Relaxed structures: I4/mmm Ba2ZrS4(001) on P212121 Ag2SiO3(001)

4 cells of Ba2ZrS4(001) on 3 of Ag2SiO3(001), with [1-10] along [010]; the film is strained by −0.2% and −2.6% in the plane and +0.9% along its normal. The learned potential PET-MAD placed the film on the substrate, for up to three pairs of terminations. DFT then relaxed up to 6 Å on each side of the interface, with the rest of the substrate held and the rest of the film rigid, and the same atoms of each slab alone.

The interface (60 Ag, 24 Ba, 90 O, 48 S, 30 Si and 12 Zr atoms), relaxed in r2SCAN+rVV10:
264
Lattice="0 6.9975 0 -13.653 0 0 0 0 60.48" pbc="T T F"
Ag -11.424 3.841 6.683
Ag -6.873 3.841 6.683
Ag -2.322 3.841 6.683
O -12.796 5.483 6.668
O -8.245 5.483 6.668
O -3.694 5.483 6.668
Ag -13.627 2.423 8.14
Ag -9.076 2.423 8.14
Ag -4.525 2.423 8.14
Si -13.377 5.887 8.079
Si -8.826 5.887 8.079
Si -4.275 5.887 8.079
O -9.546 0.311 8.292
O -4.995 0.311 8.292
O -0.443 0.311 8.292
O -9.943 4.683 8.473
O -5.392 4.683 8.473
O -0.841 4.683 8.473
O -11.787 3.052 9.347
O -7.236 3.052 9.347
O -2.685 3.052 9.347
O -12.245 5.716 9.327
O -7.694 5.716 9.327
O -3.143 5.716 9.327
Si -11.156 4.51 9.584
Si -6.605 4.51 9.584
Si -2.054 4.51 9.584
Ag -10.912 0.867 9.963
Ag -6.361 0.867 9.963
Ag -1.81 0.867 9.963
Ag -13.592 2.832 11.146
Ag -9.041 2.832 11.146
Ag -4.49 2.832 11.146
O -10.465 4.656 11.051
O -5.914 4.656 11.051
O -1.363 4.656 11.051
Ag -9.142 6.362 11.613
Ag -4.591 6.362 11.613
Ag -0.04 6.362 11.613
O -12.273 1.079 11.781
O -7.722 1.079 11.781
O -3.171 1.079 11.781
Ag -11.824 4.428 12.723
Ag -7.273 4.428 12.723
Ag -2.722 4.428 12.723
Si -11.609 0.983 13.262
Si -7.058 0.983 13.262
Si -2.507 0.983 13.262
O -10.477 2.179 13.38
O -5.926 2.179 13.38
O -1.375 2.179 13.38
O -10.963 6.538 13.531
O -6.412 6.538 13.531
O -1.861 6.538 13.531
O -13.239 3.958 14.253
O -8.688 3.958 14.253
O -4.137 3.958 14.253
O -12.753 1.32 14.404
O -8.202 1.32 14.404
O -3.651 1.32 14.404
Si -9.333 2.515 14.522
Si -4.782 2.515 14.522
Si -0.231 2.515 14.522
Ag -9.548 6.069 15.061
Ag -4.997 6.069 15.061
Ag -0.446 6.069 15.061
O -10.03 2.427 15.991
O -5.479 2.427 15.991
O -0.928 2.427 15.991
Ag -11.476 4.162 16.094
Ag -6.925 4.162 16.094
Ag -2.374 4.162 16.094
Ag -11.279 0.663 16.666
Ag -6.728 0.663 16.666
Ag -2.177 0.663 16.666
O -12.725 5.926 16.769
O -8.174 5.926 16.769
O -3.623 5.926 16.769
Ag -13.207 2.57 17.699
Ag -8.656 2.57 17.699
Ag -4.105 2.57 17.699
Si -13.422 6.014 18.238
Si -8.871 6.014 18.238
Si -4.32 6.014 18.238
O -10.002 4.819 18.357
O -5.451 4.819 18.357
O -0.9 4.819 18.357
O -9.516 0.459 18.507
O -4.965 0.459 18.507
O -0.414 0.459 18.507
O -11.792 3.039 19.23
O -7.241 3.039 19.23
O -2.69 3.039 19.23
O -12.278 5.678 19.38
O -7.727 5.678 19.38
O -3.176 5.678 19.38
Si -11.146 4.482 19.498
Si -6.595 4.482 19.498
Si -2.044 4.482 19.498
Ag -10.931 0.929 20.038
Ag -6.38 0.929 20.038
Ag -1.829 0.929 20.038
O -10.45 4.57 20.967
O -5.899 4.57 20.967
O -1.348 4.57 20.967
Ag -13.555 2.836 21.07
Ag -9.004 2.836 21.07
Ag -4.453 2.836 21.07
Ag -9.2 6.334 21.643
Ag -4.649 6.334 21.643
Ag -0.098 6.334 21.643
O -12.305 1.071 21.746
O -7.754 1.071 21.746
O -3.203 1.071 21.746
Ag -11.824 4.428 22.675
Ag -7.273 4.428 22.675
Ag -2.722 4.428 22.675
Si -11.609 0.983 23.215
Si -7.058 0.983 23.215
Si -2.507 0.983 23.215
O -10.477 2.179 23.333
O -5.926 2.179 23.333
O -1.375 2.179 23.333
O -10.963 6.538 23.483
O -6.412 6.538 23.483
O -1.861 6.538 23.483
O -13.239 3.958 24.206
O -8.688 3.958 24.206
O -4.137 3.958 24.206
O -12.753 1.32 24.356
O -8.202 1.32 24.356
O -3.651 1.32 24.356
Si -9.333 2.515 24.475
Si -4.782 2.515 24.475
Si -0.231 2.515 24.475
Ag -9.548 6.069 25.014
Ag -4.997 6.069 25.014
Ag -0.446 6.069 25.014
O -10.034 2.412 25.936
O -5.457 2.413 25.946
O -0.975 2.457 25.924
Ag -6.914 4.133 26.075
Ag -11.414 4.184 26.071
Ag -2.423 4.226 26.072
Ag -2.227 0.767 26.511
Ag -6.731 0.637 26.67
O -3.605 6.089 26.669
Ag -11.187 0.587 26.794
O -12.74 5.858 26.793
O -8.195 5.863 26.769
Ag -13.192 2.496 27.509
Ag -8.641 2.504 27.657
Ag -4.168 2.63 27.756
Si -4.307 6.138 28.14
O -5.36 4.889 28.213
O -0.94 4.723 28.342
Si -13.329 5.797 28.31
Si -8.789 5.882 28.287
O -5.033 0.527 28.527
O -9.847 4.635 28.484
O -9.496 0.312 28.579
O -11.516 2.628 28.765
O -0.101 0.234 28.877
O -6.979 3.033 28.945
O -3.109 5.886 29.218
Ag -1.725 1.498 29.291
Si -11.048 4.027 29.446
Si -6.411 4.462 29.438
O -12.237 5.187 29.376
O -7.597 5.633 29.393
O -2.898 3.253 29.48
Si -2.07 4.665 29.553
Ag -7.416 1.522 30.49
Ag -12.59 1.626 30.509
Ag -10.06 0.164 30.607
Ag -4.751 0.449 30.707
O -5.71 4.556 30.864
O -10.732 3.83 30.989
O -1.505 4.876 31.019
Ag -1.814 0.542 32.093
Ba -3.654 3.471 32.199
Ba -13.003 5.198 32.233
S -0.057 2.083 32.568
S -3.876 6.545 32.732
S -7.044 2.234 32.759
Ba -6.984 5.791 32.844
S -10.121 6.377 32.793
Ba -10.172 2.542 33.08
S -1.519 4.685 34.894
S -4.971 4.042 35.098
S -11.893 4.063 35.163
S -12.397 0.548 35.293
S -2.229 1.196 35.275
Zr -6.933 2.494 35.324
S -8.503 4.461 35.263
S -5.568 0.489 35.417
Zr -0.221 2.534 35.357
Zr -10.417 6.105 35.378
Zr -3.547 6.102 35.357
S -8.875 0.981 35.542
Ba -10.444 2.561 37.589
Ba -3.618 2.561 37.589
Ba -7.031 6.06 37.589
Ba -0.205 6.06 37.589
S -7.034 2.559 37.915
S -0.207 2.559 37.915
S -10.447 6.057 37.915
S -3.621 6.057 37.915
S -10.447 2.557 40.674
S -3.62 2.557 40.674
S -7.033 6.056 40.674
S -0.207 6.056 40.674
Ba -7.032 2.562 40.999
Ba -0.206 2.562 40.999
Ba -10.445 6.06 40.999
Ba -3.619 6.06 40.999
S -12.154 0.813 43.272
S -8.739 0.812 43.271
S -5.328 0.813 43.272
S -1.912 0.812 43.271
Zr -10.446 2.561 43.274
Zr -3.619 2.561 43.274
S -12.152 4.311 43.271
S -8.741 4.311 43.272
S -5.325 4.311 43.271
S -1.915 4.311 43.272
Zr -7.033 6.06 43.274
Zr -0.206 6.06 43.274
Ba -7.031 2.561 45.546
Ba -0.205 2.561 45.546
Ba -10.444 6.06 45.546
Ba -3.618 6.06 45.546
S -10.447 2.559 45.871
S -3.621 2.559 45.871
S -7.034 6.057 45.871
S -0.207 6.057 45.871
S -7.033 2.557 48.631
S -0.207 2.557 48.631
S -10.447 6.056 48.631
S -3.62 6.056 48.631
Ba -10.445 2.562 48.956
Ba -3.619 2.562 48.956
Ba -7.032 6.06 48.956
Ba -0.206 6.06 48.956
S -12.156 0.806 51.222
S -8.739 0.808 51.223
S -5.329 0.806 51.222
S -1.913 0.808 51.223
S -12.152 4.307 51.223
S -8.742 4.305 51.222
S -5.326 4.307 51.223
S -1.916 4.305 51.222
Zr -7.031 2.561 51.26
Zr -0.204 2.561 51.26
Zr -10.444 6.06 51.26
Zr -3.617 6.06 51.26
Ba -10.44 2.559 53.397
Ba -3.614 2.559 53.397
Ba -7.027 6.058 53.397
Ba -0.201 6.058 53.397
S -7.034 2.552 53.815
S -0.207 2.552 53.815
S -10.447 6.051 53.815
S -3.621 6.051 53.815

The strained slab of I4/mmm Ba2ZrS4(001) alone (24 Ba, 48 S and 12 Zr atoms), relaxed in r2SCAN+rVV10:
84
Lattice="0 6.9975 0 -13.653 0 0 0 0 34.56" pbc="T T F"
S -7.043 2.58 6.709
S -0.217 2.58 6.708
S -10.455 6.016 6.708
S -3.629 6.017 6.71
Ba -10.46 2.587 7.02
Ba -3.634 2.587 7.02
Ba -7.046 6.018 7.019
Ba -0.22 6.018 7.019
S -12.405 0.565 9.288
S -5.578 0.565 9.289
S -8.993 1.038 9.289
S -2.167 1.038 9.29
Zr -7.046 2.548 9.287
Zr -0.219 2.548 9.286
S -11.937 4.072 9.312
S -5.11 4.072 9.312
S -8.522 4.529 9.313
S -1.696 4.529 9.312
Zr -10.458 6.05 9.286
Zr -3.632 6.05 9.286
Ba -10.451 2.55 11.615
Ba -3.625 2.55 11.615
Ba -7.038 6.049 11.615
Ba -0.212 6.049 11.615
S -7.041 2.547 11.941
S -0.214 2.547 11.941
S -10.454 6.046 11.941
S -3.628 6.046 11.941
S -10.454 2.546 14.7
S -3.627 2.546 14.7
S -7.041 6.045 14.7
S -0.214 6.045 14.7
Ba -7.039 2.551 15.025
Ba -0.213 2.551 15.025
Ba -10.452 6.049 15.025
Ba -3.626 6.049 15.025
S -12.161 0.802 17.298
S -8.746 0.801 17.297
S -5.335 0.802 17.298
S -1.919 0.801 17.297
Zr -10.453 2.55 17.3
Zr -3.627 2.55 17.3
S -12.159 4.299 17.297
S -8.748 4.3 17.298
S -5.332 4.299 17.297
S -1.922 4.3 17.298
Zr -7.04 6.049 17.3
Zr -0.213 6.049 17.3
Ba -7.038 2.55 19.572
Ba -0.212 2.55 19.572
Ba -10.451 6.049 19.572
Ba -3.625 6.049 19.572
S -10.454 2.547 19.898
S -3.628 2.547 19.898
S -7.041 6.046 19.898
S -0.214 6.046 19.898
S -7.041 2.546 22.657
S -0.214 2.546 22.657
S -10.454 6.045 22.657
S -3.627 6.045 22.657
Ba -10.452 2.551 22.982
Ba -3.626 2.551 22.982
Ba -7.039 6.049 22.982
Ba -0.213 6.049 22.982
S -12.163 0.795 25.248
S -8.746 0.797 25.249
S -5.336 0.795 25.248
S -1.92 0.797 25.249
S -12.159 4.296 25.249
S -8.749 4.294 25.248
S -5.333 4.296 25.249
S -1.923 4.294 25.248
Zr -7.038 2.55 25.286
Zr -0.211 2.55 25.286
Zr -10.451 6.048 25.286
Zr -3.624 6.048 25.286
Ba -10.447 2.548 27.423
Ba -3.621 2.548 27.423
Ba -7.034 6.046 27.423
Ba -0.208 6.046 27.423
S -7.041 2.541 27.841
S -0.215 2.541 27.841
S -10.454 6.039 27.841
S -3.628 6.039 27.841
